Relaxed structures from a DFT study of Cl substituting for Sc at the coincidence interface of Al3Sc(111) with O-terminated α-quartz SiO2(0001)

They can include metastable forms and reference structures, such as a clean host or a free molecule. Learned potentials proposed many of the starting structures, and made any amorphous part.

A slab (Al60ClO48Sc19Si20, net moment 1.6 μB), relaxed in r2SCAN with the first 24 atoms held:
148
Lattice="8.6688 5.0049 0 -8.6688 5.0049 0 0 0 38.53" pbc="T T F"
Si -1.861 3.516 15.063
Si -6.321 6.066 15.087
Si 2.376 6.011 15.206
Si -1.43 8.113 15.268
O 2.099 2.583 15.479
O -2.145 4.993 15.578
O 1.904 7.372 15.944
O 7.324 4.431 16.205
O -1.459 2.54 16.318
O -6.461 5.19 16.513
O -0.917 7.055 16.489
O 2.559 5.065 16.567
Al 2.22 3.282 17.142
Al -2.137 5.674 17.226
Al 2.312 8.431 17.369
Sc 6.624 5.895 17.591
Al -0.446 3.307 17.721
Sc 0.767 5.935 17.681
Al -0.732 8.459 17.805
Al 0.95 0.931 17.948
Al -3.807 3.241 17.94
Al 5.022 3.236 17.925
Al 3.835 5.717 17.895
Sc -4.898 5.806 17.953
O -3.615 6.884 6.501
O 5.615 6.52 6.59
O 0.319 4.591 6.688
O 1.13 9.076 6.746
O 3.019 3.184 7.55
O 6.413 5.556 7.608
O 1.835 8.018 7.743
Si -4.368 7.158 7.883
O 1.751 2.622 7.998
Si 0.683 3.917 8.087
Si 5.182 6.473 8.147
Si 0.674 9.013 8.296
O 3.822 5.802 8.625
O -4.994 5.88 8.665
O -0.739 8.431 8.749
O -0.545 3.215 8.885
O -3.351 7.87 8.943
O 1.309 5.028 9.096
O -3.135 2.674 9.154
O -7.523 5.14 9.35
Si 2.67 5.58 9.722
Si -2.021 8.303 9.71
Si -6.056 5.652 9.839
Si -1.783 3.175 9.89
O 2.306 6.992 10.435
O -2.104 4.621 10.538
O 6.357 4.721 10.454
O 2.457 1.963 10.773
O -5.458 4.484 10.803
O 3.228 4.535 10.85
O -1.649 7.221 10.863
O -1.449 2.137 11.103
Si 2.853 8.085 11.473
Si 6.972 5.643 11.627
Si -1.724 5.785 11.573
Si 2.835 3.218 11.694
O 8.356 4.977 12.121
O 4.176 7.5 12.188
O -0.291 5.45 12.254
O 1.541 3.553 12.6
O 1.723 8.306 12.618
O 4.067 2.842 12.693
O -2.842 5.86 12.758
O 5.95 5.703 12.91
Si 0.579 9.247 13.227
Si 0.431 4.461 13.299
Si 4.847 6.761 13.435
Si -3.779 6.827 13.635
O -0.649 3.489 13.999
O -7.425 5.407 14.133
O -0.358 8.246 14.097
O 3.713 5.998 14.335
O -3.177 2.853 14.415
O 1.112 5.399 14.447
O -4.817 5.903 14.5
O -2.871 7.712 14.686
Sc -2.069 4.226 19.992
Al 2.333 6.656 20.021
Sc 0.827 9.114 20.047
Al -0.649 1.694 20.104
Al 0.844 4.218 20.102
Al 6.564 4.191 20.078
Al -0.624 6.667 20.103
Al 2.267 1.637 20.18
Al -4.954 4.172 20.24
Al -3.532 6.697 20.224
Al 5.189 6.651 20.173
Sc 3.684 4.128 20.253
Al -2.067 2.509 22.464
Sc 0.823 2.511 22.482
Al 3.711 2.482 22.544
Al -6.419 4.991 22.508
Al -3.508 4.985 22.508
Al -0.634 5.008 22.457
Al 2.243 5.009 22.501
Al 5.157 5.011 22.532
Al 8.046 5.014 22.475
Sc -2.064 7.524 22.483
Al 0.813 7.504 22.47
Sc 3.696 7.484 22.511
Al 0.816 0.844 24.848
Al -0.626 3.343 24.843
Sc 0.816 5.849 24.846
Al -0.621 8.35 24.842
Al -3.517 3.341 24.854
Al 2.255 3.34 24.87
Al 5.155 3.336 24.868
Sc -4.97 5.831 24.886
Al -2.073 5.849 24.852
Al 3.704 5.843 24.874
Sc 6.599 5.847 24.856
Al 2.255 8.343 24.864
Al -0.634 1.681 27.218
Sc -2.073 4.177 27.174
Al 0.806 4.181 27.229
Sc 3.706 4.17 27.231
Al 6.599 4.177 27.199
Al -3.522 6.666 27.241
Al -0.627 6.665 27.228
Al 2.243 6.67 27.24
Al 5.158 6.682 27.225
Sc 0.814 9.188 27.216
Al 2.269 1.67 27.251
Al -4.96 4.172 27.253
Sc -2.079 7.563 29.548
Sc 0.812 2.48 29.579
Al -2.071 2.596 29.571
Al 5.118 5.037 29.585
Al 8.051 5.033 29.588
Al 0.775 7.464 29.631
Sc 3.713 7.479 29.581
Al 3.741 2.478 29.667
Al -6.337 4.975 29.746
Al -3.51 5.036 29.682
Al -0.636 5.029 29.668
Al 2.175 5.007 29.659
Al 0.817 0.75 31.897
Al 2.34 3.225 31.892
Al 3.572 5.707 31.922
Sc 6.563 6.007 31.87
Al 2.09 8.146 31.854
Al -0.616 8.526 31.934
Al 5.189 3.498 31.98
Cl -4.711 7.191 33.443

A slab (Al60ClO48Sc19Si20, net moment 1.6 μB), relaxed in r2SCAN with the first 24 atoms held:
148
Lattice="8.6688 5.0049 0 -8.6688 5.0049 0 0 0 38.53" pbc="T T F"
Si -1.861 3.516 15.063
Si -6.321 6.066 15.087
Si 2.376 6.011 15.206
Si -1.43 8.113 15.268
O 2.099 2.583 15.479
O -2.145 4.993 15.578
O 1.904 7.372 15.944
O 7.324 4.431 16.205
O -1.459 2.54 16.318
O -6.461 5.19 16.513
O -0.917 7.055 16.489
O 2.559 5.065 16.567
Al 2.22 3.282 17.142
Al -2.137 5.674 17.226
Al 2.312 8.431 17.369
Sc 6.624 5.895 17.591
Al -0.446 3.307 17.721
Sc 0.767 5.935 17.681
Al -0.732 8.459 17.805
Al 0.95 0.931 17.948
Al -3.807 3.241 17.94
Al 5.022 3.236 17.925
Al 3.835 5.717 17.895
Sc -4.898 5.806 17.953
O -3.621 6.887 6.498
O 5.627 6.51 6.595
O 0.316 4.588 6.688
O 1.122 9.076 6.745
O 3.02 3.187 7.555
O 6.422 5.552 7.62
O 1.835 8.021 7.738
Si -4.367 7.158 7.884
O 1.752 2.622 7.998
Si 0.683 3.917 8.086
Si 5.188 6.469 8.151
Si 0.674 9.011 8.297
O 3.825 5.8 8.624
O -4.994 5.879 8.665
O -0.733 8.421 8.759
O -0.544 3.216 8.888
O -3.348 7.867 8.943
O 1.312 5.028 9.094
O -3.134 2.675 9.153
O -7.523 5.139 9.349
Si 2.673 5.578 9.721
Si -2.021 8.301 9.713
Si -6.057 5.652 9.838
Si -1.783 3.177 9.89
O 2.31 6.992 10.433
O -2.105 4.623 10.537
O 6.358 4.723 10.453
O 2.456 1.963 10.771
O -5.458 4.485 10.803
O 3.229 4.534 10.85
O -1.657 7.223 10.873
O -1.45 2.138 11.104
Si 2.853 8.085 11.472
Si 6.971 5.643 11.627
Si -1.724 5.784 11.576
Si 2.837 3.217 11.694
O 8.356 4.979 12.122
O 4.175 7.5 12.189
O -0.289 5.446 12.251
O 1.545 3.553 12.603
O 1.721 8.305 12.615
O 4.07 2.837 12.689
O -2.838 5.853 12.765
O 5.949 5.702 12.909
Si 0.579 9.247 13.226
Si 0.433 4.46 13.299
Si 4.847 6.761 13.434
Si -3.777 6.824 13.636
O -0.647 3.489 14.001
O -7.423 5.406 14.132
O -0.359 8.246 14.097
O 3.714 5.998 14.336
O -3.176 2.852 14.414
O 1.112 5.401 14.446
O -4.817 5.902 14.502
O -2.872 7.712 14.687
Sc -2.071 4.222 20.001
Al 2.332 6.656 20.02
Sc 0.825 9.114 20.047
Al -0.65 1.693 20.105
Al 0.845 4.218 20.101
Al 6.564 4.191 20.081
Al -0.625 6.666 20.104
Al 2.266 1.637 20.178
Al -4.955 4.17 20.237
Al -3.532 6.697 20.225
Al 5.188 6.651 20.173
Sc 3.683 4.128 20.253
Al -2.067 2.51 22.468
Sc 0.821 2.508 22.482
Al 3.711 2.482 22.542
Al -6.417 4.99 22.505
Al -3.508 4.984 22.509
Al -0.634 5.007 22.461
Al 2.24 5.01 22.501
Al 5.156 5.01 22.532
Al 8.046 5.012 22.476
Sc -2.064 7.522 22.49
Al 0.813 7.502 22.473
Sc 3.696 7.483 22.507
Al 0.817 0.838 24.843
Al -0.63 3.341 24.843
Al -0.624 8.349 24.849
Al -3.518 3.339 24.854
Al 2.256 3.339 24.867
Al 5.159 3.338 24.873
Sc -4.962 5.838 24.878
Sc 0.809 5.849 24.851
Al 3.702 5.84 24.864
Sc 6.6 5.842 24.853
Al -2.072 5.852 24.86
Al 2.255 8.341 24.862
Al -0.635 1.677 27.206
Al 2.283 1.673 27.234
Al -4.973 4.16 27.201
Sc -2.078 4.184 27.207
Al 0.816 4.165 27.197
Sc 3.702 4.186 27.236
Al 6.596 4.171 27.226
Al -0.645 6.685 27.247
Al 2.23 6.676 27.23
Al 5.151 6.679 27.207
Sc 0.815 9.194 27.224
Al -3.506 6.687 27.255
Sc 0.813 2.489 29.519
Al -2.076 2.557 29.546
Sc 3.698 7.491 29.521
Al 3.719 2.472 29.624
Al -3.593 4.98 29.591
Al -0.566 4.982 29.594
Al 5.121 5.044 29.604
Al 8.059 5.045 29.599
Al 0.791 7.476 29.622
Sc -2.079 7.564 29.646
Al -6.353 4.984 29.744
Al 2.194 4.987 29.745
Cl -2.1 5.591 31.516
Al 0.907 0.855 31.926
Al 2.421 3.161 31.857
Al 3.597 5.854 31.931
Sc 6.589 6.007 31.883
Al 2.091 8.165 31.852
Al 5.048 3.652 32.026
Al -0.534 8.658 32.017

A slab (Al60ClO48Sc19Si20, net moment 0.6 μB), relaxed in r2SCAN with the first 24 atoms held:
148
Lattice="8.6688 5.0049 0 -8.6688 5.0049 0 0 0 38.53" pbc="T T F"
Si -1.861 3.516 15.063
Si -6.321 6.066 15.087
Si 2.376 6.011 15.206
Si -1.43 8.113 15.268
O 2.099 2.583 15.479
O -2.145 4.993 15.578
O 1.904 7.372 15.944
O 7.324 4.431 16.205
O -1.459 2.54 16.318
O -6.461 5.19 16.513
O -0.917 7.055 16.489
O 2.559 5.065 16.567
Al 2.22 3.282 17.142
Al -2.137 5.674 17.226
Al 2.312 8.431 17.369
Sc 6.624 5.895 17.591
Al -0.446 3.307 17.721
Sc 0.767 5.935 17.681
Al -0.732 8.459 17.805
Al 0.95 0.931 17.948
Al -3.807 3.241 17.94
Al 5.022 3.236 17.925
Al 3.835 5.717 17.895
Sc -4.898 5.806 17.953
Cl -0.456 3.497 5.661
O 5.579 6.523 6.562
O -3.492 6.828 6.571
O 0.353 4.569 6.703
O 1.112 9.049 6.744
O 3.034 3.133 7.505
O 6.422 5.574 7.558
O 1.802 7.984 7.743
Si -4.331 7.127 7.873
O 1.773 2.578 8.021
Si 0.726 3.858 8.122
Si 5.195 6.475 8.133
Si 0.658 8.998 8.296
O 3.849 5.796 8.633
O -4.985 5.862 8.669
O -0.767 8.44 8.743
O -0.539 3.226 8.89
O 1.341 5.038 9.03
O -3.39 7.883 8.992
O -3.117 2.679 9.134
O -7.522 5.121 9.344
Si 2.687 5.57 9.714
Si -2.041 8.308 9.72
Si -6.053 5.636 9.832
Si -1.784 3.184 9.895
O 2.303 6.972 10.434
O -2.103 4.632 10.531
O 6.358 4.735 10.458
O 2.447 1.935 10.784
O -5.458 4.463 10.794
O 3.213 4.51 10.836
O -1.64 7.23 10.872
O -1.448 2.146 11.104
Si 2.848 8.07 11.471
Si 6.976 5.649 11.632
Si -1.72 5.792 11.575
Si 2.832 3.198 11.692
O 8.362 4.983 12.119
O -0.286 5.442 12.246
O 4.172 7.482 12.184
O 1.541 3.544 12.599
O 1.718 8.297 12.613
O 4.069 2.836 12.688
O -2.837 5.858 12.759
O 5.958 5.708 12.917
Si 0.58 9.245 13.226
Si 0.434 4.456 13.297
Si 4.848 6.76 13.438
Si -3.777 6.825 13.635
O -0.648 3.489 13.999
O -7.42 5.403 14.13
O -0.361 8.247 14.094
O 3.716 5.997 14.339
O -3.179 2.86 14.409
O 1.116 5.4 14.439
O -4.817 5.902 14.498
O -2.871 7.713 14.684
Sc -2.068 4.221 19.992
Al 2.332 6.654 20.021
Sc 0.826 9.114 20.046
Al -0.649 1.691 20.106
Al 0.845 4.215 20.102
Al 6.564 4.19 20.08
Al -0.624 6.665 20.103
Al 2.266 1.637 20.178
Al -4.954 4.17 20.238
Al 5.189 6.649 20.174
Al -3.53 6.697 20.222
Sc 3.683 4.128 20.253
Al -2.067 2.504 22.465
Sc 0.821 2.507 22.482
Al 3.713 2.479 22.54
Al -6.417 4.989 22.503
Al -3.506 4.982 22.504
Al -0.633 5.006 22.458
Al 2.241 5.008 22.502
Al 5.155 5.007 22.535
Al 8.047 5.011 22.478
Sc -2.063 7.522 22.486
Al 0.814 7.501 22.473
Sc 3.696 7.479 22.507
Al -0.627 3.338 24.848
Al -2.07 5.846 24.847
Al -0.621 8.347 24.85
Al 0.813 0.841 24.852
Al -3.52 3.334 24.852
Al 2.251 3.336 24.867
Al 5.155 3.337 24.865
Sc -4.968 5.833 24.875
Sc 0.814 5.845 24.854
Al 3.705 5.838 24.876
Sc 6.598 5.841 24.862
Al 2.254 8.34 24.856
Al -0.64 1.683 27.243
Al 2.257 1.672 27.223
Al -4.966 4.174 27.217
Sc -2.084 4.18 27.173
Al 0.799 4.178 27.241
Sc 3.704 4.172 27.233
Al 6.601 4.18 27.225
Al -3.52 6.676 27.214
Al -0.628 6.668 27.233
Al 2.251 6.664 27.236
Al 5.158 6.678 27.243
Sc 0.817 9.18 27.221
Sc -2.105 7.521 29.548
Sc 0.855 2.483 29.582
Al 3.74 2.527 29.605
Al -6.409 4.968 29.603
Al -3.463 4.974 29.575
Al 2.179 5.019 29.646
Al 7.994 5.071 29.645
Sc 3.683 7.533 29.556
Al -2.053 2.517 29.663
Al -0.626 4.987 29.664
Al 5.155 5.087 29.744
Al 0.746 7.471 29.736
Al 5.131 3.453 31.941
Sc -4.843 5.771 31.875
Al 3.459 5.803 31.863
Al 2.148 8.301 31.936
Al -0.723 8.575 31.862
Al 0.949 0.694 31.954
Al 2.452 3.289 31.963
